Relaxed structures from a DFT study of an interstitial O2 molecule in amorphous In-Ga oxide (In:Ga = 3:1)

They can include metastable forms and reference structures, such as a clean host or a free molecule. Learned potentials proposed many of the starting structures, and made any amorphous part.

A periodic cell (Ga18In54O110, net moment 2 μB), relaxed in r2SCAN:
182
Lattice="13.272 0 0 0 13.272 0 0 0 13.272" pbc="T T T"
O 8.692 7.331 0.026
O 5.921 2.36 0.259
O 8.692 4.734 0.333
O 3.738 5.167 0.322
O 9.247 9.848 0.27
O 5.222 12.898 0.267
O 3.301 2.28 0.386
O 11.468 2.747 0.49
O 1.15 6.952 0.481
O 5.904 7.285 0.831
O 3.555 10.42 0.752
In 12.188 0.553 0.856
Ga 12.766 10.69 0.943
In 9.568 11.761 0.984
Ga 7.45 6.139 1.062
In 12.8 4.209 1.183
O 6.365 10.374 1.234
In 7.016 0.767 1.3
O 11.359 5.784 1.257
In 12.593 7.573 1.304
In 4.758 3.708 1.486
In 9.699 2.837 1.565
O 1.57 3.992 1.596
Ga 9.143 8.609 1.639
In 4.967 8.927 1.934
In 2.063 1.869 2.013
O 6.524 4.723 1.962
O 11.398 11.346 1.994
In 4.22 12.074 1.952
In 2.359 5.995 2.052
O 0.097 9.443 2.173
O 10.855 8.228 2.321
O 0.307 0.773 2.435
O 10.71 1.08 2.47
O 8.484 6.92 2.537
O 3.205 7.928 2.61
O 8.413 12.358 2.631
O 8.055 1.999 2.704
Ga 10.185 6.062 2.682
O 5.808 0.022 2.905
O 3.766 2.759 3.048
O 9.441 4.38 3.004
O 2.936 0.093 3.057
O 12.306 3.714 3.1
O 0.522 6.667 3.107
O 8.323 9.414 3.154
In 6.953 11.041 3.308
O 3.878 5.358 3.436
O 4.86 10.695 3.459
In 7.509 3.853 3.617
O 5.937 8.012 3.686
In 1.535 8.686 3.718
In 11.638 10.07 3.662
In 12.172 1.833 3.871
O 2.043 10.759 3.9
In 9.143 0.45 4.005
In 1.081 12.681 4.032
In 4.792 1.29 4.212
Ga 7.721 7.912 4.168
In 12.924 5.143 4.414
O 10.892 6.185 4.424
Ga 3.561 3.943 4.653
In 4.441 6.995 4.675
O 5.922 3.16 4.779
O 12.55 11.771 4.758
O 1.627 4.341 4.927
O 0.479 1.135 5.035
O 7.907 6.13 5.134
O 13.134 9.097 5.054
O 10.422 9.302 5.134
In 3.651 11.339 5.123
O 10.776 1.047 5.184
O 7.745 1.034 5.443
O 9.735 11.956 5.422
Ga 9.592 5.345 5.519
O 2.604 7.721 5.458
O 3.328 2.291 5.582
O 9.065 3.614 5.639
O 7.128 11.064 5.574
O 4.687 13.09 5.762
O 12.236 3.529 5.885
In 11.54 7.78 5.938
O 7.987 8.662 5.921
Ga 9.055 10.302 5.991
O 3.934 5.206 6.144
Ga 11.344 12.614 6.097
In 1.093 2.643 6.231
O 13.089 6.346 6.206
Ga 0.288 10.548 6.196
O 1.679 11.876 6.225
In 1.897 5.844 6.458
O 5.519 7.432 6.527
O 4.285 10.039 6.525
In 6.72 12.915 6.487
In 7.263 2.837 6.555
In 10.466 2.338 6.84
Ga 7.06 6.449 6.815
In 6.249 9.434 6.833
O 10.373 6.104 7.031
O 12.216 11.283 7.273
In 3.921 1.343 7.417
O 6.565 4.695 7.358
In 3.01 8.729 7.418
O 11.46 0.576 7.551
In 12.255 4.916 7.628
O 5.985 1.542 7.652
O 1.012 4.203 7.738
O 1.121 9.637 7.692
Ga 4.756 4.715 7.774
O 1.758 1.386 7.865
O 11.41 8.531 7.932
O 9.366 10.422 7.893
O 8.679 2.308 8.128
O 1.972 6.984 8.168
In 1.588 12.571 8.165
O 3.706 3.306 8.261
O 7.82 7.071 8.366
O 11.136 3.454 8.483
Ga 11.187 10.356 8.523
O 7.095 12.541 8.481
O 3.625 12.76 8.528
In 0.169 8.092 8.817
O 6.041 10.113 8.803
In 9.906 7.118 8.894
O 12.207 6.345 9.229
In 1.863 3.087 9.335
O 4.913 5.81 9.269
O 3.768 8.553 9.373
In 11.719 0.402 9.55
In 7.231 1.33 9.457
In 5.267 12.016 9.507
In 8.669 11.553 9.558
O 10.842 11.722 9.812
In 9.651 3.541 9.873
In 3.067 6.609 9.977
O 0.451 12.524 9.954
O 0.059 1.933 10.142
O 5.248 3.213 10.075
In 6.893 6.091 10.065
O 12.415 9.56 10.066
Ga 5.302 9.109 10.175
O 9.011 5.719 10.37
O 8.562 0.12 10.513
O 7.74 3.122 10.558
O 2 4.853 10.601
O 9.852 8.534 10.571
O 5.647 0.469 10.671
O 1.067 7.465 10.705
O 10.621 1.654 10.872
O 6.484 7.979 10.997
O 2.724 2.178 11.073
In 13.098 5.767 11.051
O 7.653 10.644 11.145
O 4.896 3.513 11.202
O 11.155 4.456 11.228
O 4.869 10.691 11.269
In 0.034 10.983 11.326
In 1.319 0.651 11.421
Ga 11.458 8.676 11.439
O 1.91 10.116 11.652
In 12.21 2.732 11.768
O 3.773 7.411 11.878
In 8.222 8.818 11.89
O 2.948 12.809 11.981
Ga 9.347 0.654 12.057
O 6.369 5.408 12.082
In 4.414 1.112 12.232
O 11.757 7.043 12.209
Ga 3.325 11.072 12.324
In 10.018 5.815 12.387
In 1.947 8.247 12.435
In 7.344 3.517 12.529
In 2.302 3.814 12.531
O 0.259 4.346 12.487
In 6.487 11.427 12.688
Ga 4.973 6.402 12.797
O 12.393 9.549 12.786
O 10.691 12.981 12.948
O 0.389 1.584 12.982
O 8.679 1.981 13.178
O 0.126 12.057 13.179
O 8.007 12.757 13.21

A periodic cell (Ga18In54O110, net moment 2 μB), relaxed in HSE06:
182
Lattice="13.272 0 0 0 13.272 0 0 0 13.272" pbc="T T T"
O 8.698 7.345 0.018
O 5.895 2.382 0.146
O 5.217 12.895 0.226
O 8.695 4.75 0.291
O 9.227 9.854 0.29
O 3.284 2.257 0.391
O 3.713 5.16 0.36
O 11.469 2.731 0.487
O 1.138 6.955 0.525
In 12.21 0.501 0.84
O 5.897 7.269 0.847
O 3.582 10.471 0.775
Ga 12.763 10.651 0.931
Ga 7.458 6.13 1.037
In 9.57 11.754 1.006
In 6.958 0.784 1.232
In 12.773 4.195 1.186
O 6.357 10.364 1.24
O 11.389 5.806 1.319
In 4.753 3.672 1.436
In 9.7 2.726 1.524
In 12.633 7.559 1.453
O 1.546 3.983 1.585
Ga 9.188 8.578 1.637
O 6.52 4.679 1.921
In 4.97 8.928 1.948
In 2.076 1.873 2.045
O 11.426 11.355 1.982
In 4.248 12.1 1.961
In 2.361 5.997 2.075
O 0.154 9.463 2.187
O 10.912 8.366 2.317
O 0.323 0.763 2.41
O 10.724 1.033 2.458
O 8.533 6.862 2.518
O 8.049 1.922 2.64
O 3.203 7.949 2.61
Ga 10.15 5.905 2.686
O 8.441 12.28 2.681
O 5.772 0.106 2.846
O 3.771 2.797 3.046
O 9.424 4.244 2.961
O 2.937 0.104 3.059
O 12.323 3.695 3.112
O 8.316 9.346 3.139
O 0.545 6.661 3.152
In 6.983 10.976 3.313
In 7.497 3.761 3.542
O 3.847 5.395 3.485
O 4.893 10.73 3.469
O 5.935 8.003 3.692
In 1.569 8.72 3.742
In 11.654 10.084 3.66
In 12.182 1.801 3.836
O 2.076 10.781 3.945
In 9.156 0.407 4.005
In 1.098 12.684 4.04
In 4.786 1.317 4.21
Ga 7.722 7.89 4.181
In 12.914 5.125 4.428
O 10.87 6.141 4.405
Ga 3.53 3.968 4.666
In 4.443 7.009 4.7
O 5.977 3.129 4.764
O 12.565 11.79 4.753
O 1.617 4.346 4.949
O 0.525 1.176 4.982
O 13.151 9.116 5.053
O 10.45 9.313 5.146
In 3.685 11.357 5.138
O 10.792 1.049 5.164
O 7.924 6.162 5.158
O 7.787 1.031 5.435
O 9.746 11.956 5.447
O 2.613 7.727 5.474
O 3.36 2.317 5.593
Ga 9.586 5.368 5.56
O 7.125 11.08 5.575
O 9.097 3.634 5.665
O 4.709 13.107 5.741
O 12.262 3.535 5.908
In 11.555 7.793 5.944
O 7.98 8.698 5.913
Ga 9.071 10.3 6.007
Ga 11.358 12.614 6.095
In 1.079 2.652 6.237
O 3.917 5.194 6.183
O 13.082 6.345 6.196
Ga 0.296 10.553 6.215
O 1.672 11.885 6.259
In 7.299 2.839 6.539
In 1.893 5.86 6.463
O 5.531 7.444 6.518
O 4.279 10.019 6.512
In 6.737 12.933 6.47
In 10.486 2.339 6.822
Ga 7.044 6.441 6.825
In 6.248 9.45 6.823
O 10.392 6.144 7.033
O 6.561 4.683 7.328
O 12.2 11.27 7.261
In 3.951 1.38 7.428
In 3.005 8.738 7.438
O 11.507 0.593 7.528
O 6.014 1.549 7.623
In 12.271 4.92 7.632
O 1.031 4.206 7.742
O 1.114 9.611 7.693
Ga 4.766 4.69 7.793
O 1.78 1.417 7.859
O 11.414 8.531 7.943
O 9.358 10.413 7.908
O 8.697 2.279 8.114
O 1.972 6.988 8.174
In 1.619 12.617 8.169
O 3.784 3.275 8.373
O 7.821 7.063 8.361
O 11.107 3.486 8.45
Ga 11.182 10.359 8.523
O 7.095 12.543 8.462
O 3.649 12.783 8.498
In 0.164 8.09 8.827
O 6.013 10.129 8.787
In 9.897 7.133 8.889
O 4.927 5.836 9.248
O 12.225 6.336 9.22
In 1.88 3.098 9.34
In 7.228 1.332 9.435
O 3.771 8.544 9.383
In 11.736 0.394 9.524
In 5.272 12.03 9.494
In 8.662 11.566 9.55
In 9.641 3.521 9.846
O 10.823 11.749 9.775
O 0.472 12.504 9.942
In 3.06 6.6 9.973
O 0.052 1.921 10.127
In 6.888 6.137 10.076
O 12.417 9.572 10.069
Ga 5.302 9.129 10.17
O 8.998 5.732 10.35
O 8.513 0.113 10.527
O 7.717 3.143 10.503
O 5.618 0.494 10.619
O 5.136 3.229 10.593
O 1.939 4.86 10.609
O 9.864 8.53 10.576
O 1.052 7.46 10.708
O 10.619 1.619 10.842
In 13.09 5.748 11.039
O 6.499 8.015 10.99
O 2.696 2.19 11.102
O 4.474 4.057 11.132
O 7.665 10.654 11.149
O 11.115 4.414 11.212
O 4.877 10.705 11.267
In 0.088 10.952 11.323
In 1.304 0.649 11.4
Ga 11.48 8.653 11.437
O 1.937 10.082 11.703
In 12.183 2.711 11.755
O 3.744 7.355 11.889
In 8.246 8.837 11.891
O 2.93 12.796 11.937
Ga 9.347 0.635 12.04
O 6.375 5.425 12.092
In 4.386 1.09 12.191
O 11.731 6.996 12.155
In 9.991 5.822 12.325
Ga 3.34 11.076 12.339
In 1.923 8.202 12.438
In 7.365 3.534 12.48
O 0.214 4.332 12.49
In 2.239 3.796 12.574
In 6.5 11.408 12.702
Ga 4.958 6.384 12.827
O 12.423 9.521 12.768
O 0.343 1.552 12.937
O 10.666 12.984 12.968
O 8.663 1.985 13.12
O 0.111 12.023 13.161
O 7.999 12.748 13.247

A periodic cell (Ga18In54O110, charge -1, net moment 1 μB), relaxed in r2SCAN:
182
Lattice="13.272 0 0 0 13.272 0 0 0 13.272" pbc="T T T"
O 8.698 7.309 0.018
O 5.196 12.949 0.237
O 8.704 4.665 0.339
O 9.193 9.832 0.282
O 3.285 2.295 0.414
O 5.936 2.384 0.394
O 11.433 2.752 0.495
O 3.682 5.253 0.523
O 1.132 6.971 0.527
O 5.87 7.364 0.832
O 3.524 10.429 0.758
In 12.146 0.536 0.873
Ga 12.756 10.685 0.94
Ga 7.401 6.121 0.954
In 9.544 11.741 0.986
In 12.777 4.196 1.205
In 6.988 0.76 1.308
O 11.336 5.788 1.285
In 12.571 7.574 1.327
O 6.3 10.45 1.252
In 9.641 2.845 1.524
In 4.735 3.718 1.538
Ga 9.124 8.583 1.649
O 1.526 3.977 1.674
In 4.233 12.081 1.933
In 2.048 1.871 2.033
O 6.486 4.79 1.995
In 4.94 8.943 1.956
O 11.394 11.368 1.985
In 2.336 5.987 2.118
O 0.091 9.455 2.183
O 10.854 8.291 2.321
O 0.287 0.755 2.437
O 10.683 1.084 2.462
O 8.472 6.907 2.522
O 8.409 12.34 2.643
O 8.038 1.993 2.702
Ga 10.136 6.008 2.691
O 3.193 7.927 2.675
O 5.799 0.006 2.922
O 9.416 4.34 3.034
O 2.926 0.083 3.062
O 3.739 2.758 3.097
O 12.256 3.717 3.122
O 0.498 6.67 3.144
O 8.292 9.402 3.151
In 6.931 11.038 3.318
O 3.861 5.358 3.53
O 4.829 10.697 3.47
In 7.467 3.861 3.599
O 5.918 8.036 3.717
In 1.513 8.679 3.745
In 11.62 10.064 3.651
In 12.153 1.825 3.865
O 2.014 10.748 3.928
In 9.13 0.456 3.994
In 1.063 12.669 4.031
In 4.764 1.272 4.227
Ga 7.705 7.892 4.167
In 12.912 5.129 4.435
O 10.865 6.179 4.424
Ga 3.568 3.932 4.721
In 4.425 7.011 4.699
O 5.906 3.146 4.783
O 12.528 11.763 4.759
O 1.613 4.327 4.949
O 0.471 1.133 5.022
O 7.88 6.106 5.147
O 13.114 9.087 5.068
O 10.413 9.3 5.137
In 3.631 11.328 5.135
O 10.765 1.033 5.181
O 7.727 1.016 5.428
O 9.707 11.95 5.439
Ga 9.572 5.335 5.53
O 2.583 7.7 5.497
O 3.323 2.279 5.642
O 7.106 11.044 5.575
O 9.072 3.599 5.665
O 4.672 13.07 5.769
O 12.229 3.514 5.905
In 11.52 7.768 5.942
O 7.981 8.647 5.922
Ga 9.04 10.288 5.994
Ga 11.323 12.6 6.099
In 1.082 2.62 6.24
O 13.074 6.332 6.223
Ga 0.27 10.538 6.205
O 1.654 11.87 6.238
O 3.91 5.138 6.258
In 7.268 2.813 6.546
In 1.891 5.823 6.486
O 5.506 7.406 6.54
O 4.264 10.004 6.52
In 6.711 12.899 6.484
In 10.463 2.325 6.846
Ga 7.027 6.399 6.842
In 6.235 9.409 6.825
O 10.361 6.094 7.034
O 12.188 11.265 7.274
O 6.554 4.643 7.37
In 2.99 8.712 7.446
O 11.461 0.564 7.548
In 3.919 1.322 7.469
O 5.99 1.51 7.631
In 12.252 4.901 7.644
O 1.017 4.168 7.745
O 1.103 9.631 7.709
O 1.743 1.365 7.88
Ga 4.763 4.617 7.868
O 11.389 8.521 7.933
O 9.34 10.405 7.899
O 8.677 2.263 8.127
O 1.943 6.97 8.192
In 1.572 12.551 8.182
O 7.804 7.011 8.387
O 3.81 3.196 8.475
O 11.117 3.448 8.491
Ga 11.16 10.342 8.527
O 7.075 12.513 8.473
O 3.613 12.717 8.524
In 0.146 8.078 8.828
O 6.014 10.078 8.799
In 9.887 7.096 8.904
O 12.17 6.339 9.232
O 4.934 5.794 9.295
In 1.856 3.049 9.352
O 3.747 8.511 9.394
In 7.184 1.343 9.456
In 5.258 11.983 9.507
In 11.695 0.398 9.554
In 8.645 11.552 9.558
O 10.811 11.721 9.806
In 9.629 3.515 9.879
In 3.05 6.549 9.989
O 0.431 12.483 9.956
In 6.888 6.031 10.127
O 12.379 9.545 10.069
O 0 1.874 10.152
Ga 5.287 9.073 10.175
O 9.007 5.707 10.403
O 8.521 0.124 10.508
O 7.664 3.2 10.483
O 1.836 4.86 10.538
O 9.831 8.527 10.573
O 5.637 0.436 10.652
O 1.031 7.47 10.721
O 10.58 1.654 10.877
In 13.084 5.739 11.045
O 6.481 7.954 10.985
O 2.611 2.138 11.095
O 11.16 4.44 11.221
O 7.633 10.639 11.15
O 5.09 3.245 11.334
O 4.851 10.661 11.271
In 0.024 10.945 11.323
Ga 11.437 8.647 11.446
In 1.264 0.597 11.457
O 4.266 4.246 11.54
O 1.901 10.095 11.661
In 12.194 2.716 11.78
O 3.736 7.342 11.885
In 8.199 8.804 11.891
O 2.947 12.805 11.957
Ga 9.319 0.636 12.052
In 4.383 1.19 12.165
O 11.742 7.019 12.217
O 6.487 5.509 12.314
Ga 3.307 11.073 12.324
In 10.015 5.776 12.406
In 1.932 8.222 12.442
In 7.265 3.492 12.488
In 2.298 3.811 12.528
O 0.253 4.337 12.526
In 6.454 11.454 12.674
O 12.357 9.54 12.791
Ga 4.918 6.374 12.87
O 10.665 12.965 12.942
O 0.337 1.558 13.002
O 8.632 1.976 13.127
O 0.118 12.042 13.161
O 7.992 12.749 13.221

A periodic cell (Ga18In54O110, charge -1, net moment 1 μB), relaxed in HSE06:
182
Lattice="13.272 0 0 0 13.272 0 0 0 13.272" pbc="T T T"
O 8.694 7.316 0.008
O 5.188 12.944 0.216
O 8.702 4.679 0.311
O 9.174 9.833 0.306
O 3.27 2.288 0.401
O 5.938 2.396 0.379
O 11.443 2.754 0.493
O 3.679 5.246 0.534
O 1.117 6.978 0.565
O 5.862 7.349 0.844
O 3.546 10.471 0.778
In 12.163 0.488 0.864
Ga 7.409 6.121 0.95
Ga 12.737 10.642 0.938
In 9.539 11.735 1.004
In 12.771 4.192 1.196
In 6.954 0.764 1.282
O 11.373 5.807 1.338
O 6.293 10.44 1.264
In 9.653 2.771 1.494
In 4.732 3.708 1.511
In 12.608 7.562 1.472
O 1.517 3.98 1.662
Ga 9.155 8.564 1.658
In 4.25 12.095 1.946
In 2.056 1.884 2.04
O 6.487 4.767 1.979
In 4.945 8.94 1.97
O 11.403 11.365 1.983
In 2.339 5.995 2.126
O 0.125 9.472 2.212
O 10.89 8.388 2.323
O 0.307 0.753 2.417
O 10.705 1.053 2.45
O 8.51 6.873 2.51
O 8.055 1.929 2.669
Ga 10.117 5.904 2.692
O 3.187 7.949 2.675
O 8.431 12.285 2.686
O 5.78 0.05 2.898
O 9.407 4.247 2.996
O 2.93 0.1 3.056
O 3.739 2.789 3.088
O 12.286 3.703 3.123
O 8.275 9.356 3.147
O 0.518 6.671 3.186
In 6.948 11.003 3.328
In 7.467 3.78 3.538
O 4.853 10.719 3.483
O 3.83 5.387 3.556
O 5.91 8.018 3.722
In 11.631 10.088 3.668
In 12.162 1.807 3.836
In 1.54 8.712 3.771
In 9.145 0.426 3.997
O 2.039 10.777 3.966
In 1.079 12.682 4.036
In 4.749 1.292 4.216
Ga 7.697 7.883 4.184
In 12.896 5.118 4.443
O 10.848 6.147 4.413
Ga 3.519 3.953 4.719
In 4.419 7.018 4.721
O 5.958 3.105 4.763
O 12.545 11.784 4.759
O 0.498 1.164 4.988
O 1.596 4.335 4.971
O 13.128 9.109 5.076
In 3.658 11.342 5.15
O 10.779 1.04 5.165
O 7.898 6.152 5.172
O 10.43 9.304 5.151
O 9.726 11.944 5.443
O 7.785 1.013 5.451
O 2.587 7.71 5.511
O 3.337 2.297 5.63
Ga 9.565 5.36 5.561
O 7.098 11.072 5.582
O 9.084 3.626 5.686
O 4.684 13.09 5.753
O 12.238 3.522 5.918
O 7.963 8.691 5.922
In 11.531 7.782 5.955
Ga 9.05 10.292 6.01
Ga 11.333 12.605 6.098
In 1.058 2.632 6.245
O 13.062 6.332 6.214
Ga 0.276 10.546 6.232
O 3.889 5.149 6.263
O 1.649 11.875 6.276
In 7.285 2.819 6.537
In 1.877 5.838 6.494
O 5.513 7.426 6.537
O 4.252 9.995 6.518
In 6.717 12.924 6.478
In 10.458 2.326 6.832
Ga 7.017 6.408 6.849
In 6.226 9.434 6.825
O 10.371 6.133 7.037
O 6.539 4.649 7.334
O 12.172 11.26 7.267
O 11.466 0.576 7.537
In 3.932 1.355 7.456
In 2.981 8.72 7.463
O 5.997 1.527 7.616
In 12.249 4.904 7.643
O 1.008 4.174 7.748
O 1.092 9.603 7.716
O 1.754 1.392 7.867
Ga 4.762 4.63 7.862
O 9.333 10.411 7.912
O 11.389 8.524 7.95
O 8.673 2.256 8.123
O 1.945 6.974 8.2
In 1.598 12.594 8.191
O 7.803 7.011 8.387
O 3.807 3.211 8.465
O 11.077 3.476 8.459
Ga 11.153 10.348 8.531
O 7.071 12.525 8.466
O 3.631 12.751 8.503
In 0.139 8.074 8.843
O 5.987 10.107 8.791
In 9.879 7.104 8.907
O 12.185 6.328 9.223
In 1.863 3.066 9.345
O 4.938 5.797 9.295
In 7.182 1.346 9.45
O 3.758 8.504 9.397
In 11.701 0.39 9.536
In 5.256 12.011 9.504
In 8.634 11.565 9.559
O 10.794 11.741 9.783
In 9.624 3.493 9.87
O 0.451 12.462 9.949
In 3.054 6.549 9.989
O 13.258 1.862 10.133
In 6.877 6.08 10.134
O 12.382 9.554 10.081
Ga 5.286 9.104 10.176
O 8.988 5.709 10.383
O 8.482 0.115 10.527
O 7.679 3.172 10.492
O 1.838 4.864 10.537
O 5.61 0.467 10.622
O 9.839 8.52 10.581
O 1.014 7.456 10.726
O 10.581 1.623 10.858
In 13.071 5.719 11.037
O 6.489 7.992 10.983
O 2.59 2.143 11.086
O 11.133 4.404 11.211
O 7.64 10.649 11.163
O 5.065 3.236 11.335
O 4.852 10.685 11.271
In 0.063 10.92 11.33
In 1.255 0.6 11.427
Ga 11.453 8.623 11.447
O 4.259 4.221 11.544
O 1.919 10.069 11.707
In 12.176 2.694 11.771
O 3.708 7.313 11.897
In 8.217 8.821 11.896
O 2.926 12.802 11.935
Ga 9.316 0.628 12.045
In 4.362 1.176 12.148
O 11.71 6.969 12.16
O 6.471 5.511 12.291
Ga 3.313 11.082 12.341
In 9.983 5.777 12.353
In 1.902 8.186 12.443
In 7.269 3.501 12.478
In 2.289 3.808 12.52
O 0.246 4.314 12.511
In 6.459 11.44 12.694
O 12.384 9.501 12.785
Ga 4.91 6.369 12.881
O 0.289 1.513 12.956
O 10.639 12.965 12.966
O 8.628 1.977 13.102
O 0.092 12.002 13.159
O 7.978 12.743 13.257

A periodic cell (Ga18In54O110, charge -2), relaxed in r2SCAN:
182
Lattice="13.272 0 0 0 13.272 0 0 0 13.272" pbc="T T T"
O 8.715 7.29 0.023
O 5.904 2.41 0.22
O 8.627 4.736 0.274
O 3.72 5.239 0.342
O 9.12 9.829 0.325
O 0.094 12.133 0.285
O 5.322 12.958 0.258
O 3.363 2.399 0.407
O 11.46 2.697 0.418
O 1.152 6.809 0.411
O 3.692 10.443 0.625
In 12.25 0.594 0.834
O 5.932 7.297 0.777
In 9.58 11.736 0.939
Ga 12.699 10.636 1.027
Ga 7.446 6.145 1.07
In 7.028 0.794 1.248
In 12.816 4.107 1.18
O 11.335 5.654 1.19
In 12.581 7.449 1.26
O 6.428 10.342 1.265
In 9.703 2.866 1.532
In 4.738 3.75 1.472
O 1.561 4.009 1.659
Ga 9.122 8.619 1.688
In 2.001 1.845 1.85
O 0.258 9.246 1.844
In 4.171 12.117 1.837
In 4.926 8.964 1.87
O 6.491 4.76 1.971
In 2.336 6.009 2.039
O 11.278 11.163 2.11
O 10.791 8.006 2.258
O 0.261 0.855 2.53
O 10.714 1.144 2.513
O 8.411 6.946 2.542
O 3.153 7.969 2.562
O 8.431 12.388 2.589
O 8.053 2.03 2.686
Ga 10.201 6.13 2.658
O 5.825 0.03 2.846
O 9.422 4.438 2.936
O 2.921 0.136 2.965
O 3.742 2.805 3.039
O 12.264 3.705 3.117
O 0.491 6.668 3.105
O 8.331 9.452 3.222
In 6.928 11.1 3.264
O 3.858 5.41 3.431
O 4.828 10.726 3.382
In 7.518 3.9 3.589
O 5.883 8.03 3.641
In 1.425 8.735 3.629
O 1.992 10.795 3.823
In 9.158 0.513 3.948
In 12.184 1.845 3.957
In 11.293 10.411 3.997
In 1.091 12.744 4.011
In 4.782 1.329 4.108
Ga 7.661 7.903 4.131
In 12.918 5.139 4.409
O 10.911 6.155 4.424
Ga 3.496 3.987 4.605
In 4.392 7.048 4.662
O 6.001 3.12 4.765
O 12.578 11.899 4.848
O 1.607 4.383 4.929
O 13.008 9.209 4.982
In 3.646 11.348 5.032
O 0.49 1.135 5.148
O 7.923 6.11 5.104
O 10.248 9.09 5.152
O 9.89 11.736 5.203
O 10.783 1.008 5.255
O 2.556 7.782 5.429
O 7.884 0.971 5.516
Ga 9.614 5.348 5.525
O 3.332 2.358 5.566
O 9.144 3.6 5.615
O 7.136 11.068 5.571
O 4.729 13.097 5.551
O 12.271 3.508 5.94
In 11.576 7.764 5.935
O 7.823 8.58 5.919
Ga 8.93 10.214 5.939
O 3.92 5.224 6.13
O 13.097 6.343 6.206
Ga 0.256 10.593 6.203
O 1.702 11.864 6.168
Ga 11.281 12.629 6.183
In 1.119 2.693 6.269
In 7.336 2.877 6.522
In 1.906 5.909 6.465
O 5.459 7.444 6.537
O 4.253 10.107 6.518
In 6.638 12.945 6.468
Ga 7.09 6.554 6.775
In 10.484 2.34 6.908
In 6.178 9.457 6.874
O 10.399 6.076 7.047
O 6.613 4.766 7.298
O 12.103 11.23 7.267
In 4.025 1.567 7.375
In 2.987 8.779 7.411
O 6.075 1.594 7.574
O 1.073 9.609 7.609
O 11.141 0.467 7.71
O 1.108 4.281 7.742
Ga 4.817 4.819 7.747
In 12.317 4.923 7.691
O 9.236 10.361 7.773
O 1.859 1.504 7.904
O 11.382 8.491 7.949
In 1.863 12.696 8.02
O 3.917 12.894 8.095
O 8.695 2.37 8.159
O 1.988 7.045 8.191
O 3.925 3.381 8.406
O 7.837 7.09 8.366
O 11.134 3.504 8.524
Ga 11.064 10.268 8.485
O 7.001 12.582 8.479
O 6.139 10.161 8.85
In 9.915 7.063 8.911
In 0.185 8.166 8.891
O 4.92 5.9 9.236
O 12.286 6.372 9.274
O 3.86 8.61 9.328
In 7.231 1.31 9.428
In 2.052 3.248 9.385
In 8.396 11.364 9.466
In 5.08 12.043 9.537
In 11.002 0.169 9.733
O 10.505 11.398 9.83
In 9.6 3.591 9.893
In 6.874 6.06 10.033
In 3.107 6.729 10.01
O 1.686 12.129 10.008
O 12.469 9.64 10.078
Ga 5.357 9.145 10.225
O 2.958 11.398 10.181
O 0.372 2.347 10.255
O 8.756 0.098 10.386
O 8.979 5.675 10.376
O 7.598 3.138 10.482
O 9.862 8.44 10.577
O 5.661 0.472 10.662
O 2.109 4.98 10.674
O 1.134 7.567 10.76
O 12.763 13.102 10.8
O 10.501 1.843 10.947
O 6.513 7.947 10.992
O 2.963 2.257 11.093
In 13.168 5.87 11.139
O 11.197 4.569 11.244
O 7.657 10.593 11.215
O 4.933 10.663 11.345
In 1.349 0.777 11.403
Ga 11.451 8.808 11.426
In 13.159 11.222 11.447
In 12.243 2.784 11.687
O 6.164 5.302 11.946
O 3.801 7.55 11.914
In 8.243 8.767 11.907
Ga 9.261 0.662 12.102
O 1.591 10.207 12.145
In 4.443 1.163 12.248
Ga 3.191 11.163 12.181
O 11.833 7.21 12.299
O 2.857 12.969 12.444
In 7.286 3.549 12.457
In 2.316 3.856 12.531
O 0.275 4.381 12.504
In 10.085 5.843 12.451
In 1.966 8.299 12.583
O 11.907 10.006 12.714
In 6.456 11.376 12.727
Ga 4.954 6.426 12.77
O 10.648 13.059 13
O 0.582 1.715 13.15
O 8.011 12.746 13.137
O 8.591 1.999 13.191
